Relaxed structures: Y3AlO

In Y3AlO, every Al atom was replaced by Sc or In. Each began in the structure of Y3AlO, and the atoms and the lattice relaxed within its symmetry.

Y3AlO (Pm-3m), relaxed in SG4 (VASP):
{"group": "Pm-3m", "cell": {"a": 4.678}, "sites": [["Al", "1a", 0, 0, 0], ["O", "1b", 0.5, 0.5, 0.5], ["Y", "3c", 0, 0.5, 0.5]]}

Y3AlO (Pm-3m), relaxed in LDA (ABINIT):
{"group": "Pm-3m", "cell": {"a": 4.629}, "sites": [["Al", "1a", 0, 0, 0], ["O", "1b", 0.5, 0.5, 0.5], ["Y", "3c", 0, 0.5, 0.5]]}

Y3AlO (Pm-3m), relaxed in WC (SIESTA):
{"group": "Pm-3m", "cell": {"a": 4.688}, "sites": [["Al", "1a", 0, 0, 0], ["O", "1b", 0.5, 0.5, 0.5], ["Y", "3c", 0, 0.5, 0.5]]}

Y3ScO (Pm-3m), relaxed in SG4 (VASP):
{"group": "Pm-3m", "cell": {"a": 4.812}, "sites": [["O", "1b", 0.5, 0.5, 0.5], ["Sc", "1a", 0, 0, 0], ["Y", "3c", 0, 0.5, 0.5]]}

Y3ScO (Pm-3m), relaxed in LDA (ABINIT):
{"group": "Pm-3m", "cell": {"a": 4.742}, "sites": [["O", "1b", 0.5, 0.5, 0.5], ["Sc", "1a", 0, 0, 0], ["Y", "3c", 0, 0.5, 0.5]]}

Y3ScO (Pm-3m), relaxed in WC (SIESTA):
{"group": "Pm-3m", "cell": {"a": 4.813}, "sites": [["O", "1b", 0.5, 0.5, 0.5], ["Sc", "1a", 0, 0, 0], ["Y", "3c", 0, 0.5, 0.5]]}

Y3InO (Pm-3m), relaxed in SG4 (VASP):
{"group": "Pm-3m", "cell": {"a": 4.724}, "sites": [["In", "1a", 0, 0, 0], ["O", "1b", 0.5, 0.5, 0.5], ["Y", "3c", 0, 0.5, 0.5]]}

Y3InO (Pm-3m), relaxed in LDA (ABINIT):
{"group": "Pm-3m", "cell": {"a": 4.67}, "sites": [["In", "1a", 0, 0, 0], ["O", "1b", 0.5, 0.5, 0.5], ["Y", "3c", 0, 0.5, 0.5]]}

Y3InO (Pm-3m), relaxed in WC (SIESTA):
{"group": "Pm-3m", "cell": {"a": 4.733}, "sites": [["In", "1a", 0, 0, 0], ["O", "1b", 0.5, 0.5, 0.5], ["Y", "3c", 0, 0.5, 0.5]]}

Y3InO (Pm-3m), held on the lattice of Y3AlO, relaxed in r2SCAN (VASP):
{"group": "Pm-3m", "cell": {"a": 4.72}, "sites": [["In", "1a", 0, 0, 0], ["O", "1b", 0.5, 0.5, 0.5], ["Y", "3c", 0, 0.5, 0.5]]}

Y3InO (Pm-3m), held on the lattice of Y3AlO, relaxed in PBEsol (VASP):
{"group": "Pm-3m", "cell": {"a": 4.673}, "sites": [["In", "1a", 0, 0, 0], ["O", "1b", 0.5, 0.5, 0.5], ["Y", "3c", 0, 0.5, 0.5]]}

Y3InO (Pm-3m), held on the lattice of Y3AlO, relaxed in SG4 (VASP):
{"group": "Pm-3m", "cell": {"a": 4.678}, "sites": [["In", "1a", 0, 0, 0], ["O", "1b", 0.5, 0.5, 0.5], ["Y", "3c", 0, 0.5, 0.5]]}

Y3InO (Pm-3m), held on the lattice of Y3AlO, relaxed in LDA (ABINIT):
{"group": "Pm-3m", "cell": {"a": 4.629}, "sites": [["In", "1a", 0, 0, 0], ["O", "1b", 0.5, 0.5, 0.5], ["Y", "3c", 0, 0.5, 0.5]]}

Y3InO (Pm-3m), held on the lattice of Y3AlO, relaxed in WC (SIESTA):
{"group": "Pm-3m", "cell": {"a": 4.688}, "sites": [["In", "1a", 0, 0, 0], ["O", "1b", 0.5, 0.5, 0.5], ["Y", "3c", 0, 0.5, 0.5]]}
